Relaxed structures from a DFT study of the etch step *MoO2 + *F → MoO2F(g) (the Mo is an adatom, and takes F from the terrace) on Mo(110) with 0.9 F per nm² on its terrace

They can include metastable forms and reference structures, such as a clean host or a free molecule. Learned potentials proposed many of the starting structures, and made any amorphous part.

A slab (1 F, 65 Mo and 2 O atoms), relaxed in r2SCAN+rVV10 with the first 32 atoms held:
68
Lattice="10.8912 0 0 -3.6304 10.2683 0 0 0 20" pbc="T T F"
Mo 0.908 1.284 6
Mo 3.63 1.284 6
Mo 6.353 1.284 6
Mo 9.076 1.284 6
Mo 0 3.851 6
Mo 2.723 3.851 6
Mo 5.446 3.851 6
Mo 8.168 3.851 6
Mo -0.908 6.418 6
Mo 1.815 6.418 6
Mo 4.538 6.418 6
Mo 7.261 6.418 6
Mo -1.815 8.985 6
Mo 0.908 8.985 6
Mo 3.63 8.985 6
Mo 6.353 8.985 6
Mo 0 0 8.223
Mo 2.723 0 8.223
Mo 5.446 0 8.223
Mo 8.168 0 8.223
Mo -0.908 2.567 8.223
Mo 1.815 2.567 8.223
Mo 4.538 2.567 8.223
Mo 7.261 2.567 8.223
Mo -1.815 5.134 8.223
Mo 0.908 5.134 8.223
Mo 3.63 5.134 8.223
Mo 6.353 5.134 8.223
Mo -2.723 7.701 8.223
Mo 0 7.701 8.223
Mo 2.723 7.701 8.223
Mo 5.446 7.701 8.223
Mo 3.637 1.269 10.448
Mo -0.008 3.834 10.422
Mo 2.675 3.8 10.386
Mo 5.457 3.847 10.443
Mo 4.563 6.443 10.448
Mo -1.818 8.989 10.441
Mo 3.65 9.005 10.429
Mo 6.378 8.996 10.45
Mo 0.9 1.268 10.459
Mo 6.355 1.291 10.453
Mo 9.077 1.292 10.466
Mo 8.154 3.87 10.484
Mo -0.904 6.409 10.489
Mo 1.813 6.394 10.451
Mo 7.25 6.425 10.523
Mo 0.901 8.979 10.46
Mo 1.802 2.574 12.536
Mo 3.634 4.978 12.476
Mo 5.434 0.058 12.6
Mo 4.592 2.512 12.603
Mo -0.897 2.618 12.582
Mo 7.236 2.605 12.606
Mo -1.712 5.081 12.605
Mo -0.029 7.769 12.634
Mo 2.682 7.769 12.644
Mo 7.268 10.224 12.579
Mo -0.902 10.253 12.586
Mo 4.54 10.266 12.57
Mo 0.922 5.188 12.717
Mo -2.706 7.747 12.654
Mo 5.353 7.731 12.683
Mo 6.292 5.151 12.83
O 1.343 6.775 13.943
F 8.184 6.157 14.119
O 5.631 6.384 14.329
Mo 3.676 6.351 14.357

A slab (1 F, 65 Mo and 2 O atoms), relaxed in r2SCAN+rVV10 with the first 32 atoms held:
68
Lattice="10.8912 0 0 -3.6304 10.2683 0 0 0 20" pbc="T T F"
Mo 0.908 1.284 6
Mo 3.63 1.284 6
Mo 6.353 1.284 6
Mo 9.076 1.284 6
Mo 0 3.851 6
Mo 2.723 3.851 6
Mo 5.446 3.851 6
Mo 8.168 3.851 6
Mo -0.908 6.418 6
Mo 1.815 6.418 6
Mo 4.538 6.418 6
Mo 7.261 6.418 6
Mo -1.815 8.985 6
Mo 0.908 8.985 6
Mo 3.63 8.985 6
Mo 6.353 8.985 6
Mo 0 0 8.223
Mo 2.723 0 8.223
Mo 5.446 0 8.223
Mo 8.168 0 8.223
Mo -0.908 2.567 8.223
Mo 1.815 2.567 8.223
Mo 4.538 2.567 8.223
Mo 7.261 2.567 8.223
Mo -1.815 5.134 8.223
Mo 0.908 5.134 8.223
Mo 3.63 5.134 8.223
Mo 6.353 5.134 8.223
Mo -2.723 7.701 8.223
Mo 0 7.701 8.223
Mo 2.723 7.701 8.223
Mo 5.446 7.701 8.223
Mo 3.631 1.274 10.44
Mo -0.027 3.829 10.419
Mo 2.731 3.839 10.44
Mo 8.159 3.856 10.445
Mo 1.812 6.42 10.435
Mo 0.906 8.999 10.429
Mo 3.66 9.009 10.419
Mo 6.368 8.98 10.444
Mo 0.917 1.273 10.455
Mo 6.347 1.295 10.455
Mo 9.08 1.282 10.457
Mo 5.432 3.855 10.481
Mo -0.908 6.405 10.475
Mo 4.537 6.42 10.497
Mo 7.263 6.41 10.483
Mo -1.807 8.974 10.466
Mo -0.886 2.558 12.549
Mo 4.53 10.265 12.549
Mo 5.419 0.039 12.587
Mo 7.34 2.544 12.593
Mo 1.833 2.558 12.575
Mo 4.565 2.589 12.618
Mo 0.935 5.025 12.588
Mo 6.516 5.06 12.644
Mo 8.047 7.745 12.59
Mo 2.702 7.809 12.574
Mo -0.903 10.228 12.588
Mo 7.26 10.238 12.602
Mo -1.797 5.187 12.716
Mo 3.593 5.181 12.734
Mo -0.017 7.693 12.695
Mo 5.404 7.668 12.709
O -0.285 6.02 13.999
O 3.927 6.87 14.001
F 4.944 4.258 14.116
Mo 1.803 6.453 14.344

A slab (1 F, 65 Mo and 2 O atoms), relaxed in r2SCAN+rVV10 with the first 32 atoms held:
68
Lattice="10.8912 0 0 -3.6304 10.2683 0 0 0 20" pbc="T T F"
Mo 0.908 1.284 6
Mo 3.63 1.284 6
Mo 6.353 1.284 6
Mo 9.076 1.284 6
Mo 0 3.851 6
Mo 2.723 3.851 6
Mo 5.446 3.851 6
Mo 8.168 3.851 6
Mo -0.908 6.418 6
Mo 1.815 6.418 6
Mo 4.538 6.418 6
Mo 7.261 6.418 6
Mo -1.815 8.985 6
Mo 0.908 8.985 6
Mo 3.63 8.985 6
Mo 6.353 8.985 6
Mo 0 0 8.223
Mo 2.723 0 8.223
Mo 5.446 0 8.223
Mo 8.168 0 8.223
Mo -0.908 2.567 8.223
Mo 1.815 2.567 8.223
Mo 4.538 2.567 8.223
Mo 7.261 2.567 8.223
Mo -1.815 5.134 8.223
Mo 0.908 5.134 8.223
Mo 3.63 5.134 8.223
Mo 6.353 5.134 8.223
Mo -2.723 7.701 8.223
Mo 0 7.701 8.223
Mo 2.723 7.701 8.223
Mo 5.446 7.701 8.223
Mo 3.625 1.275 10.449
Mo -0.008 3.844 10.445
Mo 2.7 3.825 10.427
Mo 8.169 3.831 10.442
Mo -0.899 6.421 10.438
Mo 1.807 6.433 10.449
Mo 7.288 6.435 10.415
Mo 0.909 8.999 10.449
Mo 0.913 1.274 10.458
Mo 6.338 1.289 10.463
Mo 9.081 1.267 10.459
Mo 5.423 3.838 10.465
Mo 4.562 6.418 10.474
Mo -1.808 8.993 10.459
Mo 3.649 8.981 10.493
Mo 6.359 8.997 10.469
Mo -2.675 7.647 12.549
Mo 2.715 0.024 12.58
Mo 8.105 0.056 12.623
Mo 1.825 2.571 12.562
Mo 9.973 2.579 12.574
Mo -1.748 5.125 12.595
Mo 0.847 5.136 12.591
Mo 6.49 5.135 12.617
Mo 3.477 5.155 12.626
Mo 0.023 7.716 12.603
Mo 7.279 10.208 12.615
Mo 1.843 10.255 12.593
Mo 7.336 2.5 12.669
Mo 4.55 2.654 12.673
Mo 5.463 7.56 12.689
Mo 2.647 7.756 12.669
O 6.057 3.407 14.043
O 3.932 6.85 14.048
F 5.732 9.464 14.095
Mo 4.985 5.112 14.449

A slab (1 F, 65 Mo and 2 O atoms), relaxed in r2SCAN+rVV10 with the first 32 atoms held:
68
Lattice="10.8912 0 0 -3.6304 10.2683 0 0 0 22.5" pbc="T T F"
Mo 0.908 1.284 6
Mo 3.63 1.284 6
Mo 6.353 1.284 6
Mo 9.076 1.284 6
Mo 0 3.851 6
Mo 2.723 3.851 6
Mo 5.446 3.851 6
Mo 8.168 3.851 6
Mo -0.908 6.418 6
Mo 1.815 6.418 6
Mo 4.538 6.418 6
Mo 7.261 6.418 6
Mo -1.815 8.985 6
Mo 0.908 8.985 6
Mo 3.63 8.985 6
Mo 6.353 8.985 6
Mo 0 0 8.223
Mo 2.723 0 8.223
Mo 5.446 0 8.223
Mo 8.168 0 8.223
Mo -0.908 2.567 8.223
Mo 1.815 2.567 8.223
Mo 4.538 2.567 8.223
Mo 7.261 2.567 8.223
Mo -1.815 5.134 8.223
Mo 0.908 5.134 8.223
Mo 3.63 5.134 8.223
Mo 6.353 5.134 8.223
Mo -2.723 7.701 8.223
Mo 0 7.701 8.223
Mo 2.723 7.701 8.223
Mo 5.446 7.701 8.223
Mo 3.631 1.273 10.44
Mo -0.028 3.83 10.42
Mo 2.731 3.839 10.439
Mo 8.158 3.855 10.445
Mo 1.812 6.42 10.437
Mo 0.905 8.998 10.429
Mo 3.66 9.009 10.42
Mo 6.369 8.981 10.443
Mo 0.917 1.274 10.454
Mo 6.346 1.295 10.455
Mo 9.079 1.282 10.457
Mo 5.431 3.856 10.482
Mo -0.909 6.406 10.475
Mo 4.537 6.42 10.498
Mo 7.263 6.411 10.483
Mo -1.807 8.975 10.467
Mo -0.887 2.561 12.549
Mo 4.531 10.265 12.55
Mo 5.42 0.039 12.586
Mo 7.34 2.546 12.592
Mo 1.834 2.559 12.574
Mo 4.565 2.591 12.619
Mo 0.936 5.027 12.59
Mo 6.516 5.06 12.643
Mo 8.048 7.746 12.59
Mo 2.702 7.809 12.576
Mo -0.902 10.228 12.589
Mo 7.26 10.239 12.6
Mo -1.797 5.187 12.717
Mo 3.592 5.18 12.732
Mo -0.016 7.694 12.696
Mo 5.404 7.67 12.709
O -0.285 6.021 14.001
O 3.927 6.869 14
F 4.944 4.258 14.115
Mo 1.803 6.455 14.346

A molecule (1 F, 1 Mo and 2 O atoms, net moment 1 μB), relaxed in r2SCAN+rVV10:
4
pbc="F F F"
Mo 0.048 -0.01 0.304
O -1.348 0.923 0.184
O 1.374 0.869 -0.243
F -0.073 -1.781 -0.246

A slab (1 F, 65 Mo and 2 O atoms), relaxed in r2SCAN+rVV10 with the first 32 atoms held:
68
Lattice="10.8912 0 0 -3.6304 10.2683 0 0 0 22.5" pbc="T T F"
Mo 0.908 1.284 6
Mo 3.63 1.284 6
Mo 6.353 1.284 6
Mo 9.076 1.284 6
Mo 0 3.851 6
Mo 2.723 3.851 6
Mo 5.446 3.851 6
Mo 8.168 3.851 6
Mo -0.908 6.418 6
Mo 1.815 6.418 6
Mo 4.538 6.418 6
Mo 7.261 6.418 6
Mo -1.815 8.985 6
Mo 0.908 8.985 6
Mo 3.63 8.985 6
Mo 6.353 8.985 6
Mo 0 0 8.223
Mo 2.723 0 8.223
Mo 5.446 0 8.223
Mo 8.168 0 8.223
Mo -0.908 2.567 8.223
Mo 1.815 2.567 8.223
Mo 4.538 2.567 8.223
Mo 7.261 2.567 8.223
Mo -1.815 5.134 8.223
Mo 0.908 5.134 8.223
Mo 3.63 5.134 8.223
Mo 6.353 5.134 8.223
Mo -2.723 7.701 8.223
Mo 0 7.701 8.223
Mo 2.723 7.701 8.223
Mo 5.446 7.701 8.223
Mo 0.874 1.258 10.431
Mo 3.638 1.269 10.432
Mo 9.061 1.289 10.445
Mo 2.722 3.85 10.443
Mo 1.807 6.432 10.43
Mo 4.572 6.443 10.429
Mo 7.275 6.411 10.446
Mo 0.908 8.985 10.446
Mo 6.342 1.29 10.465
Mo 0.001 3.839 10.48
Mo 5.444 3.861 10.478
Mo 8.168 3.85 10.477
Mo -0.897 6.41 10.467
Mo -1.809 8.974 10.456
Mo 3.624 8.995 10.456
Mo 6.354 8.984 10.466
Mo 5.442 7.708 12.549
Mo -3.626 10.261 12.549
Mo 5.444 0.04 12.592
Mo 8.182 0.026 12.599
Mo 1.857 2.457 12.561
Mo 7.387 2.522 12.592
Mo 3.589 5.247 12.554
Mo 8.949 5.177 12.592
Mo 0.001 7.661 12.592
Mo 2.694 7.718 12.587
Mo 8.153 7.673 12.6
Mo -0.879 10.249 12.587
Mo -0.869 2.616 12.719
Mo 4.559 2.568 12.701
Mo 0.892 5.129 12.706
Mo 6.312 5.084 12.718
O 0.636 3.446 13.965
O 4.793 4.252 13.968
Mo 2.723 3.853 14.413
F 2.674 3.867 16.301

A slab (1 F, 65 Mo and 2 O atoms), relaxed in r2SCAN+rVV10 with the first 32 atoms held:
68
Lattice="10.8912 0 0 -3.6304 10.2683 0 0 0 22.5" pbc="T T F"
Mo 0.908 1.284 6
Mo 3.63 1.284 6
Mo 6.353 1.284 6
Mo 9.076 1.284 6
Mo 0 3.851 6
Mo 2.723 3.851 6
Mo 5.446 3.851 6
Mo 8.168 3.851 6
Mo -0.908 6.418 6
Mo 1.815 6.418 6
Mo 4.538 6.418 6
Mo 7.261 6.418 6
Mo -1.815 8.985 6
Mo 0.908 8.985 6
Mo 3.63 8.985 6
Mo 6.353 8.985 6
Mo 0 0 8.223
Mo 2.723 0 8.223
Mo 5.446 0 8.223
Mo 8.168 0 8.223
Mo -0.908 2.567 8.223
Mo 1.815 2.567 8.223
Mo 4.538 2.567 8.223
Mo 7.261 2.567 8.223
Mo -1.815 5.134 8.223
Mo 0.908 5.134 8.223
Mo 3.63 5.134 8.223
Mo 6.353 5.134 8.223
Mo -2.723 7.701 8.223
Mo 0 7.701 8.223
Mo 2.723 7.701 8.223
Mo 5.446 7.701 8.223
Mo 3.615 1.279 10.447
Mo 9.075 1.272 10.448
Mo -0.006 3.848 10.447
Mo 2.705 3.829 10.431
Mo -0.902 6.42 10.445
Mo 7.282 6.445 10.425
Mo 0.906 8.995 10.446
Mo 6.357 8.994 10.445
Mo 0.901 1.277 10.462
Mo 6.34 1.291 10.476
Mo 5.424 3.839 10.459
Mo 8.169 3.84 10.45
Mo 1.818 6.427 10.457
Mo 4.556 6.417 10.471
Mo -1.811 8.989 10.464
Mo 3.641 8.975 10.479
Mo 2.743 0.027 12.581
Mo 8.153 0.014 12.59
Mo 1.838 2.573 12.569
Mo 9.963 2.558 12.584
Mo -1.751 5.134 12.6
Mo 0.853 5.134 12.591
Mo 3.508 5.121 12.63
Mo 6.494 5.119 12.638
Mo 0.018 7.71 12.59
Mo 8.162 7.694 12.575
Mo 7.231 10.24 12.581
Mo 1.822 10.266 12.584
Mo 7.329 2.513 12.653
Mo 4.544 2.648 12.691
Mo 5.468 7.618 12.677
Mo 2.646 7.742 12.655
O 5.956 3.486 13.925
O 3.957 6.821 14.006
Mo 5.154 5.396 14.625
F 5.679 4.775 16.316

A slab (1 F, 65 Mo and 2 O atoms), relaxed in r2SCAN+rVV10 with the first 32 atoms held:
68
Lattice="10.8912 0 0 -3.6304 10.2683 0 0 0 22.5" pbc="T T F"
Mo 0.908 1.284 6
Mo 3.63 1.284 6
Mo 6.353 1.284 6
Mo 9.076 1.284 6
Mo 0 3.851 6
Mo 2.723 3.851 6
Mo 5.446 3.851 6
Mo 8.168 3.851 6
Mo -0.908 6.418 6
Mo 1.815 6.418 6
Mo 4.538 6.418 6
Mo 7.261 6.418 6
Mo -1.815 8.985 6
Mo 0.908 8.985 6
Mo 3.63 8.985 6
Mo 6.353 8.985 6
Mo 0 0 8.223
Mo 2.723 0 8.223
Mo 5.446 0 8.223
Mo 8.168 0 8.223
Mo -0.908 2.567 8.223
Mo 1.815 2.567 8.223
Mo 4.538 2.567 8.223
Mo 7.261 2.567 8.223
Mo -1.815 5.134 8.223
Mo 0.908 5.134 8.223
Mo 3.63 5.134 8.223
Mo 6.353 5.134 8.223
Mo -2.723 7.701 8.223
Mo 0 7.701 8.223
Mo 2.723 7.701 8.223
Mo 5.446 7.701 8.223
Mo 0.888 1.257 10.427
Mo 2.723 3.851 10.442
Mo 4.555 6.441 10.436
Mo 3.644 1.267 10.461
Mo 6.351 1.293 10.466
Mo 9.059 1.297 10.455
Mo -0.02 3.857 10.461
Mo 5.451 3.856 10.455
Mo 8.167 3.851 10.463
Mo -0.898 6.419 10.466
Mo 1.818 6.425 10.454
Mo 7.267 6.422 10.455
Mo -1.797 8.973 10.455
Mo 0.908 8.984 10.462
Mo 3.633 8.992 10.455
Mo 6.355 8.987 10.464
Mo 1.765 2.495 12.442
Mo 7.245 10.248 12.535
Mo 8.185 0.029 12.599
Mo 7.26 2.584 12.596
Mo 3.602 5.096 12.628
Mo 6.342 5.114 12.611
Mo 9.008 5.198 12.576
Mo -2.702 7.726 12.599
Mo 0.015 7.705 12.597
Mo 2.707 7.684 12.611
Mo 5.42 7.666 12.565
Mo 1.898 10.225 12.576
Mo 2.771 0.058 12.678
Mo -0.868 2.634 12.68
Mo 4.557 2.566 12.741
Mo 0.901 5.153 12.74
O 3.018 1.814 13.989
O 0.709 3.453 13.988
Mo 2.697 3.808 14.55
F 3.334 4.527 16.145
